Relaxed structures from a DFT study of these cases:
- the reaction Ba* + F* + HI(g) → BaI* + HF(g) at a top Ba atom (originally bonded to 7 F) on BaF2(111)
- a top Ba atom (originally bonded to 7 F) carrying 1 I (the surface has 1 F fewer) on BaF2(111)
- the reaction Ba* + 2 F* + SiI4(g) → Ba vacancy + BaFI(g) + SiFI3(g) at a top Ba atom (originally bonded to 7 F) on BaF2(111)
- the reaction Ba* + 2 F* + HI(g) → Ba vacancy + BaFI(g) + HF(g) at a top Ba atom (originally bonded to 7 F) on BaF2(111)
- the reaction Ba* + 2 F* → Ba vacancy + BaF2(g) at a top Ba atom (originally bonded to 7 F) on BaF2(111)
- the reaction BaI* + F* → Ba vacancy + BaFI(g) at a top Ba atom (originally bonded to 7 F) on BaF2(111)
- the reaction Ba* + F* + SiI4(g) → BaI* + SiFI3(g) at a top Ba atom (originally bonded to 7 F) on BaF2(111)
- the etch reaction BaF2(s) + HI(g) → BaFI(g) + HF(g) of bulk BaF2 (Fm-3m)

They can include metastable forms and reference structures, such as a clean host or a free molecule. Learned potentials proposed many of the starting structures, and made any amorphous part.

A slab (27 Ba and 54 F atoms), relaxed in r2SCAN+rVV10 with the first 18 atoms held:
81
Lattice="13.0726 0 0 6.5363 11.3212 0 0 0 27.5" pbc="T T F"
F 0 -0.001 6
F 4.357 -0.001 6
F 8.715 -0.001 6
F 2.179 3.773 6
F 6.536 3.773 6.001
F 10.894 3.773 6.001
F 4.357 7.547 6.001
F 8.715 7.547 6.001
F 13.072 7.547 6
Ba 4.357 2.515 6.801
Ba 8.715 2.515 6.802
Ba 13.072 2.515 6.801
Ba 6.536 6.289 6.801
Ba 10.893 6.289 6.801
Ba 15.251 6.289 6.801
Ba 8.715 10.063 6.801
Ba 13.072 10.063 6.801
Ba 17.43 10.063 6.801
F 2.179 1.258 7.706
F 6.536 1.256 7.707
F 10.893 1.258 7.706
F 4.356 5.031 7.706
F 8.716 5.031 7.708
F 13.072 5.031 7.708
F 6.538 8.804 7.706
F 10.894 8.807 7.706
F 15.251 8.804 7.707
F 4.357 2.516 9.438
F 8.714 2.514 9.435
F 13.074 2.515 9.437
F 6.535 6.289 9.439
F 10.894 6.287 9.435
F 15.25 6.29 9.436
F 8.715 10.063 9.436
F 13.073 10.063 9.436
F 17.429 10.063 9.438
Ba 2.181 1.259 10.348
Ba 6.538 1.258 10.348
Ba 10.896 1.256 10.349
Ba 4.356 5.033 10.35
Ba 8.715 5.03 10.348
Ba 13.071 5.031 10.348
Ba 6.536 8.805 10.349
Ba 10.893 8.805 10.348
Ba 15.249 8.805 10.348
F 0 0 11.259
F 4.357 -0.001 11.261
F 8.713 -0.001 11.262
F 2.179 3.774 11.26
F 6.536 3.773 11.26
F 10.893 3.771 11.261
F 4.356 7.546 11.26
F 8.716 7.547 11.258
F 13.07 7.546 11.26
F 2.179 1.259 12.991
F 6.534 1.257 12.991
F 10.894 1.256 12.991
F 4.357 5.029 12.99
F 8.714 5.032 12.989
F 13.073 5.031 12.989
F 6.536 8.804 12.989
F 10.895 8.803 12.989
F 15.249 8.805 12.991
Ba 0.001 -0.001 13.895
Ba 4.356 0 13.895
Ba 6.535 3.775 13.896
Ba 10.892 3.772 13.893
Ba 15.249 3.774 13.895
Ba 8.714 7.546 13.894
Ba 13.071 7.547 13.894
Ba 17.429 7.548 13.896
Ba 15.249 11.32 13.895
F 4.356 2.515 14.696
F 8.713 2.516 14.697
F 13.072 2.515 14.696
F 6.534 6.288 14.693
F 10.89 6.288 14.693
F 15.253 6.29 14.697
F 8.714 10.065 14.693
F 13.071 10.063 14.697
F 17.429 10.062 14.693

A slab (27 Ba, 53 F and 1 I atoms), relaxed in r2SCAN+rVV10 with the first 18 atoms held:
81
Lattice="13.0726 0 0 6.5363 11.3212 0 0 0 27.5" pbc="T T F"
F 0 -0.001 6
F 4.357 -0.001 6
F 8.715 -0.001 6
F 2.179 3.773 6
F 6.536 3.773 6.001
F 10.894 3.773 6.001
F 4.357 7.547 6.001
F 8.715 7.547 6.001
F 13.072 7.547 6
Ba 4.357 2.515 6.801
Ba 8.715 2.515 6.802
Ba 13.072 2.515 6.801
Ba 6.536 6.289 6.801
Ba 10.893 6.289 6.801
Ba 15.251 6.289 6.801
Ba 8.715 10.063 6.801
Ba 13.072 10.063 6.801
Ba 17.43 10.063 6.801
F 2.178 1.257 7.697
F 6.536 1.257 7.697
F 10.893 1.254 7.716
F 4.357 5.031 7.698
F 8.716 5.032 7.708
F 13.071 5.031 7.708
F 6.534 8.806 7.716
F 10.893 8.804 7.707
F 15.253 8.806 7.716
F 4.357 2.516 9.423
F 8.719 2.516 9.436
F 13.067 2.516 9.436
F 6.54 6.291 9.436
F 10.894 6.289 9.443
F 15.247 6.291 9.436
F 8.713 10.059 9.436
F 13.074 10.059 9.436
F 17.43 10.062 9.444
Ba 2.181 1.259 10.329
Ba 6.532 1.26 10.327
Ba 4.357 5.027 10.328
Ba 10.894 1.249 10.363
Ba 8.717 5.032 10.353
Ba 13.07 5.032 10.354
Ba 6.53 8.808 10.362
Ba 10.894 8.802 10.353
Ba 15.257 8.808 10.362
F 4.357 0 11.242
F 2.178 3.773 11.243
F 6.537 3.773 11.242
F 0.016 0.008 11.255
F 8.698 0.009 11.253
F 10.894 3.751 11.277
F 4.358 7.528 11.255
F 8.696 7.558 11.274
F 13.091 7.558 11.276
F 10.893 1.15 13.032
F 2.2 1.27 12.966
F 6.512 1.271 12.965
F 4.357 5.005 12.965
F 8.726 5.035 12.981
F 13.061 5.036 12.982
F 10.894 8.796 12.981
F 6.451 8.854 13.03
F 15.338 8.855 13.03
Ba 4.356 0.001 13.882
Ba 0.092 0.052 13.9
Ba 8.619 0.055 13.896
Ba 2.18 3.771 13.883
Ba 6.534 3.772 13.883
Ba 10.894 3.769 13.909
Ba 4.358 7.437 13.897
Ba 8.707 7.551 13.909
Ba 13.082 7.553 13.911
F 8.694 2.54 14.643
F 13.093 2.539 14.644
F 6.548 6.259 14.641
F 15.24 6.259 14.642
F 8.745 10.066 14.644
F 13.041 10.068 14.644
F 4.357 2.514 14.672
F 10.895 6.288 14.671
I 17.424 10.056 16.248

A slab (26 Ba and 52 F atoms), relaxed in r2SCAN+rVV10 with the first 18 atoms held:
78
Lattice="13.0726 0 0 6.5363 11.3212 0 0 0 27.5" pbc="T T F"
F 0 -0.001 6
F 4.357 -0.001 6
F 8.715 -0.001 6
F 2.179 3.773 6
F 6.536 3.773 6.001
F 10.894 3.773 6.001
F 4.357 7.547 6.001
F 8.715 7.547 6.001
F 13.072 7.547 6
Ba 4.357 2.515 6.801
Ba 8.715 2.515 6.802
Ba 13.072 2.515 6.801
Ba 6.536 6.289 6.801
Ba 10.893 6.289 6.801
Ba 15.251 6.289 6.801
Ba 8.715 10.063 6.801
Ba 13.072 10.063 6.801
Ba 17.43 10.063 6.801
F 2.175 1.255 7.702
F 6.539 1.255 7.702
F 10.893 1.274 7.696
F 4.357 5.026 7.719
F 8.725 5.029 7.724
F 13.062 5.028 7.723
F 6.539 8.803 7.712
F 10.893 8.805 7.681
F 15.248 8.803 7.712
F 4.357 2.493 9.443
F 8.718 2.534 9.443
F 13.069 2.534 9.443
F 6.582 6.255 9.437
F 10.893 6.286 9.436
F 15.205 6.255 9.437
F 8.717 10.059 9.424
F 13.069 10.059 9.424
F 17.43 10.123 9.424
Ba 2.167 1.228 10.323
Ba 6.547 1.228 10.324
Ba 10.893 1.273 10.343
Ba 10.893 8.823 10.278
Ba 8.71 5.039 10.354
Ba 13.077 5.039 10.354
Ba 4.357 5.054 10.377
Ba 6.497 8.798 10.382
Ba 15.29 8.798 10.382
F 4.357 7.533 10.925
F 8.772 7.544 11.246
F 13.015 7.544 11.246
F 8.729 0.021 11.264
F 13.058 0.022 11.264
F 6.565 3.73 11.258
F 15.222 3.729 11.258
F 10.894 3.852 11.34
F 10.893 11.314 11.272
F 10.894 1.33 12.947
F 2.192 1.225 12.993
F 6.522 1.225 12.993
F 4.357 4.797 13.03
F 10.893 8.839 12.953
F 6.73 8.867 12.989
F 15.057 8.865 12.989
F 8.535 5.139 13.137
F 13.252 5.138 13.138
Ba 2.217 3.608 13.817
Ba 6.497 3.608 13.817
Ba 8.787 7.675 13.812
Ba 13 7.676 13.812
Ba 10.894 3.775 13.925
Ba 10.893 11.315 13.916
Ba 15.315 11.282 13.939
Ba 19.545 11.282 13.938
F 8.702 2.558 14.672
F 13.085 2.558 14.673
F 10.893 6.333 14.657
F 4.357 2.45 14.805
F 8.774 10.073 14.784
F 13.012 10.073 14.784
F 17.429 10.73 15.127

A molecule (1 Ba, 1 F and 1 I atoms), relaxed in r2SCAN+rVV10:
3
pbc="F F F"
Ba 0.403 -0.69 0.429
F -1.432 -1.654 -0.211
I 1.029 2.344 -0.218

A molecule (1 Ba and 2 F atoms), relaxed in r2SCAN+rVV10:
3
pbc="F F F"
Ba -0.166 0.418 -0.629
F 0.145 1.364 1.342
F 0.021 -1.781 -0.713

A slab (26 Ba and 52 F atoms), relaxed in r2SCAN+rVV10 with the first 18 atoms held:
78
Lattice="13.0726 0 0 6.5363 11.3212 0 0 0 27.5" pbc="T T F"
F 0 -0.001 6
F 4.357 -0.001 6
F 8.715 -0.001 6
F 2.179 3.773 6
F 6.536 3.773 6.001
F 10.894 3.773 6.001
F 4.357 7.547 6.001
F 8.715 7.547 6.001
F 13.072 7.547 6
Ba 4.357 2.515 6.801
Ba 8.715 2.515 6.802
Ba 13.072 2.515 6.801
Ba 6.536 6.289 6.801
Ba 10.893 6.289 6.801
Ba 15.251 6.289 6.801
Ba 8.715 10.063 6.801
Ba 13.072 10.063 6.801
Ba 17.43 10.063 6.801
F 2.177 1.256 7.702
F 6.539 1.255 7.702
F 10.894 1.275 7.697
F 4.358 5.026 7.719
F 8.725 5.027 7.724
F 13.062 5.029 7.723
F 6.538 8.802 7.713
F 10.895 8.805 7.681
F 15.247 8.803 7.711
F 4.357 2.494 9.441
F 8.717 2.534 9.442
F 13.069 2.534 9.444
F 6.583 6.253 9.436
F 10.893 6.286 9.436
F 15.203 6.255 9.438
F 8.718 10.058 9.425
F 13.069 10.06 9.422
F 17.428 10.124 9.422
Ba 2.17 1.229 10.323
Ba 6.55 1.228 10.322
Ba 10.896 1.273 10.344
Ba 10.892 8.822 10.279
Ba 8.709 5.039 10.354
Ba 13.076 5.039 10.354
Ba 4.356 5.056 10.378
Ba 6.496 8.799 10.381
Ba 15.286 8.799 10.379
F 4.355 7.534 10.92
F 8.771 7.543 11.247
F 13.016 7.544 11.247
F 8.727 0.024 11.263
F 13.059 0.023 11.263
F 6.564 3.728 11.26
F 15.222 3.73 11.257
F 10.892 3.851 11.342
F 10.895 11.313 11.274
F 2.194 1.227 12.992
F 6.522 1.226 12.994
F 10.894 1.327 12.95
F 4.357 4.798 13.033
F 10.895 8.838 12.956
F 6.731 8.866 12.989
F 15.054 8.868 12.987
F 8.531 5.14 13.14
F 13.255 5.14 13.142
Ba 2.215 3.607 13.816
Ba 6.497 3.609 13.818
Ba 8.786 7.676 13.815
Ba 13.004 7.676 13.815
Ba 10.892 3.774 13.925
Ba 10.892 11.316 13.917
Ba 15.312 11.28 13.938
Ba 19.543 11.279 13.94
F 8.704 2.558 14.674
F 13.083 2.556 14.674
F 10.892 6.332 14.658
F 4.355 2.452 14.809
F 8.774 10.075 14.784
F 13.013 10.076 14.787
F 17.429 10.713 15.124

A slab (26 Ba and 52 F atoms), relaxed in r2SCAN+rVV10 with the first 18 atoms held:
78
Lattice="13.0726 0 0 6.5363 11.3212 0 0 0 27.5" pbc="T T F"
F 0 -0.001 6
F 4.357 -0.001 6
F 8.715 -0.001 6
F 2.179 3.773 6
F 6.536 3.773 6.001
F 10.894 3.773 6.001
F 4.357 7.547 6.001
F 8.715 7.547 6.001
F 13.072 7.547 6
Ba 4.357 2.515 6.801
Ba 8.715 2.515 6.802
Ba 13.072 2.515 6.801
Ba 6.536 6.289 6.801
Ba 10.893 6.289 6.801
Ba 15.251 6.289 6.801
Ba 8.715 10.063 6.801
Ba 13.072 10.063 6.801
Ba 17.43 10.063 6.801
F 6.542 1.247 7.709
F 2.176 1.258 7.713
F 10.887 1.267 7.698
F 4.353 5.03 7.711
F 8.724 5.026 7.726
F 13.061 5.031 7.698
F 6.534 8.809 7.711
F 10.905 8.805 7.709
F 15.25 8.805 7.703
F 4.375 2.493 9.446
F 8.705 2.496 9.45
F 13.051 2.527 9.439
F 6.559 6.275 9.436
F 10.906 6.307 9.449
F 15.196 6.28 9.409
F 8.743 10.059 9.446
F 13.093 10.05 9.421
F 17.41 10.114 9.409
Ba 6.546 1.23 10.34
Ba 10.889 1.268 10.347
Ba 13.061 5.029 10.347
Ba 10.923 8.809 10.34
Ba 15.288 8.783 10.261
Ba 2.174 1.26 10.364
Ba 8.694 5.043 10.358
Ba 4.342 5.056 10.386
Ba 6.508 8.805 10.386
F 17.38 7.576 10.985
F 6.563 3.73 11.245
F 15.21 3.776 11.25
F 8.766 7.545 11.245
F 13.049 0.032 11.25
F 10.831 3.809 11.279
F 10.917 11.307 11.269
F 13.191 7.606 11.385
F 15.259 11.189 11.385
F 10.858 1.348 12.943
F 12.976 5.016 12.943
F 2.222 1.232 13.002
F 6.542 1.277 12.996
F 4.374 4.81 12.966
F 10.881 8.79 12.996
F 6.742 8.901 12.965
F 8.515 5.146 13.116
Ba 6.439 3.666 13.831
Ba 8.761 7.684 13.831
Ba 13.054 0.001 13.928
Ba 10.869 3.787 13.911
Ba 15.24 3.787 13.928
Ba 10.911 11.311 13.891
Ba 8.792 0.142 14.017
Ba 12.989 7.409 14.017
F 13.237 9.968 14.467
F 13.024 2.542 14.653
F 8.659 2.586 14.743
F 10.807 6.301 14.743
F 4.374 2.437 14.782
F 8.791 10.087 14.782
F 14.778 6.033 14.97
F 17.414 10.601 14.97

A slab (26 Ba and 52 F atoms), relaxed in r2SCAN+rVV10 with the first 18 atoms held:
78
Lattice="13.0726 0 0 6.5363 11.3212 0 0 0 27.5" pbc="T T F"
F 0 -0.001 6
F 4.357 -0.001 6
F 8.715 -0.001 6
F 2.179 3.773 6
F 6.536 3.773 6.001
F 10.894 3.773 6.001
F 4.357 7.547 6.001
F 8.715 7.547 6.001
F 13.072 7.547 6
Ba 4.357 2.515 6.801
Ba 8.715 2.515 6.802
Ba 13.072 2.515 6.801
Ba 6.536 6.289 6.801
Ba 10.893 6.289 6.801
Ba 15.251 6.289 6.801
Ba 8.715 10.063 6.801
Ba 13.072 10.063 6.801
Ba 17.43 10.063 6.801
F 6.539 1.248 7.717
F 2.179 1.256 7.699
F 10.893 1.27 7.673
F 4.357 5.026 7.716
F 8.718 5.029 7.724
F 13.061 5.025 7.674
F 6.54 8.807 7.717
F 10.903 8.806 7.717
F 15.24 8.811 7.748
F 4.374 2.496 9.445
F 8.707 2.529 9.428
F 13.076 2.512 9.404
F 6.568 6.271 9.448
F 10.879 6.289 9.429
F 15.206 6.276 9.427
F 8.74 10.056 9.445
F 13.075 10.062 9.441
F 17.42 10.107 9.428
Ba 6.555 1.228 10.33
Ba 2.165 1.264 10.321
Ba 10.913 1.279 10.293
Ba 13.064 5.003 10.294
Ba 10.93 8.803 10.33
Ba 8.697 5.041 10.357
Ba 4.341 5.064 10.388
Ba 6.5 8.801 10.389
Ba 15.252 8.805 10.416
F 17.396 7.567 11.006
F 13.066 0.027 11.247
F 8.775 0.061 11.239
F 15.224 3.762 11.246
F 13.05 7.463 11.24
F 4.348 0.005 11.263
F 6.578 3.692 11.274
F 10.833 3.809 11.283
F 8.809 7.551 11.273
F 10.945 1.331 12.902
F 13.034 4.949 12.906
F 2.186 1.25 12.981
F 4.402 4.761 12.978
F 6.788 8.894 12.984
F 6.53 1.126 13.107
F 8.508 5.153 13.143
F 11.011 8.877 13.107
F 14.547 9.213 13.069
Ba 4.226 0.076 13.824
Ba 6.472 3.616 13.834
Ba 8.827 7.682 13.83
Ba 8.936 0.101 13.864
Ba 10.898 3.769 13.905
Ba 15.252 3.782 13.931
Ba 13.103 7.303 13.865
Ba 19.598 11.314 13.933
F 13.049 2.529 14.665
F 8.695 2.557 14.685
F 10.854 6.283 14.683
F 4.368 2.426 14.81
F 8.799 10.096 14.813
F 14.717 5.925 15.088
F 17.468 10.717 15.094
